Relaxed structures from a DFT study of N on O's site next to interstitial F in HfO2 (P21/c); on the O site with 3 Hf at a mean 2.08 Å

They can include metastable forms, forms that only their symmetry keeps from distorting, and reference structures, such as a clean host or a free molecule. Many lattices were held, and may come from another functional. Learned potentials proposed many of the starting structures, and made any amorphous part.

A supercell with the defect (1 F, 48 Hf, 1 N and 95 O atoms, charge -1, net moment 1 μB), relaxed in HSE06:
145
Lattice="-4.2489 10.3633 -5.2169 4.2489 10.3633 5.2169 11.0918 -5.1816 -5.2374" pbc="T T T"
Hf 7.783 5.407 -8.998
O 6.173 6.512 -7.957
O 6.648 3.849 -7.733
O 6.662 9.029 -7.732
O 8.481 0.872 -7.047
O 8.469 6.006 -7.035
O 3.365 6.068 -7.044
O 8.467 11.233 -7.021
Hf 5.093 4.977 -6.771
Hf 5.087 10.141 -6.761
Hf 7.307 2.378 -6.328
Hf 7.32 7.537 -6.343
Hf 2.179 7.566 -6.309
O -1.102 8.509 -6.084
O 9.039 8.626 -6.056
O 9.003 -1.705 -6.033
O 3.907 3.485 -6.035
O 9.031 3.452 -6.045
O 3.903 8.644 -6.03
O 5.751 1.255 -5.363
O 10.854 1.274 -5.358
O 10.769 -3.888 -5.331
O 0.642 6.411 -5.328
O 5.743 6.436 -5.349
O 10.857 6.435 -5.345
O 0.61 11.627 -5.323
O 5.728 11.616 -5.348
O 10.857 11.608 -5.343
O 6.215 3.921 -5.113
O 1.123 9.103 -5.089
O 6.219 9.097 -5.131
O 8.055 1.72 -4.44
O 2.943 6.884 -4.433
O 8.05 6.896 -4.442
O 2.934 12.075 -4.429
O 8.031 12.077 -4.443
Hf 9.778 -2.381 -4.15
Hf 4.655 2.799 -4.152
Hf 9.766 2.807 -4.158
Hf 4.65 7.985 -4.155
Hf 9.766 7.982 -4.155
O -2.288 12.331 -4.21
Hf 4.644 13.171 -4.152
Hf -0.445 7.974 -4.148
Hf -0.473 13.211 -4.095
Hf 9.743 13.167 -4.142
Hf 6.887 0.215 -3.709
Hf 11.996 0.225 -3.711
Hf 1.766 5.384 -3.692
Hf 6.87 5.398 -3.708
Hf 11.991 5.394 -3.7
Hf 1.747 10.581 -3.702
Hf 6.869 10.572 -3.723
Hf 11.99 10.581 -3.711
Hf 6.866 15.773 -3.703
O 8.593 -0.872 -3.416
O 3.465 4.275 -3.396
O 8.585 4.31 -3.43
O -1.605 9.498 -3.431
O 3.474 9.488 -3.42
O 8.591 9.486 -3.439
O 3.472 14.668 -3.412
O 8.571 14.673 -3.423
O 5.367 1.338 -2.755
O 10.423 1.337 -2.745
O 0.199 6.505 -2.729
O 5.307 6.52 -2.736
O 10.417 6.516 -2.739
O 0.192 11.7 -2.712
O 5.306 11.699 -2.742
O 10.42 11.693 -2.743
O 5.297 16.888 -2.727
O 5.769 -1.313 -2.503
O 0.668 3.824 -2.48
O 5.781 3.851 -2.497
O 10.888 3.85 -2.515
O 0.678 9.025 -2.492
O 5.786 9.029 -2.519
O 10.894 9.029 -2.509
O 0.675 14.209 -2.483
O 5.779 14.221 -2.511
N 2.783 1.28 -2.154
O 7.627 11.245 -1.867
O 7.633 0.876 -1.817
O 12.722 6.049 -1.818
O 2.514 6.074 -1.827
O 7.616 6.059 -1.828
O 2.506 11.239 -1.815
O 2.482 16.38 -1.798
Hf 4.168 -0.203 -1.563
Hf -0.89 4.96 -1.518
Hf 4.217 4.963 -1.518
Hf 9.326 4.966 -1.541
Hf -0.894 10.145 -1.526
Hf 4.216 10.142 -1.544
Hf 9.331 10.148 -1.547
Hf -0.895 15.345 -1.509
Hf 4.213 15.32 -1.525
Hf 6.432 2.365 -1.093
Hf 11.546 2.379 -1.102
Hf 1.329 7.56 -1.087
Hf 6.434 7.558 -1.096
Hf 11.554 7.557 -1.093
Hf 1.33 12.734 -1.076
Hf 6.451 12.742 -1.125
Hf 1.338 17.926 -1.086
Hf 1.364 2.359 -1.035
O 8.149 3.465 -0.814
O 13.24 3.468 -0.824
O 3.036 8.659 -0.8
O 8.146 8.653 -0.814
O 3.051 13.816 -0.792
O 3.009 3.565 -0.71
F 1.842 0.216 -0.545
O 4.869 6.441 -0.117
O 9.977 6.437 -0.129
O 4.879 11.626 -0.13
O 5.369 3.932 0.112
O 10.455 3.928 0.1
O 0.213 3.967 0.116
O 0.239 9.113 0.117
O 5.345 9.095 0.077
O 10.453 9.107 0.102
O 0.246 14.28 0.125
O 5.361 14.268 0.116
O 0.157 19.411 0.135
O 7.248 12.02 0.664
O 2.064 6.923 0.803
O 7.185 6.886 0.784
O 12.277 6.918 0.794
O 2.075 12.077 0.807
O 2.066 17.276 0.807
Hf 3.792 7.999 1.083
Hf 8.891 7.993 1.077
Hf 3.792 13.163 1.1
Hf 6.007 5.398 1.523
Hf 6.003 10.618 1.475
O 2.665 4.418 1.821
O 7.68 9.447 1.803
O 2.614 9.49 1.819
O 2.617 14.672 1.805
O 4.453 6.535 2.502
O 4.433 11.661 2.504
O 4.937 9.036 2.715
Hf 3.368 10.149 3.711
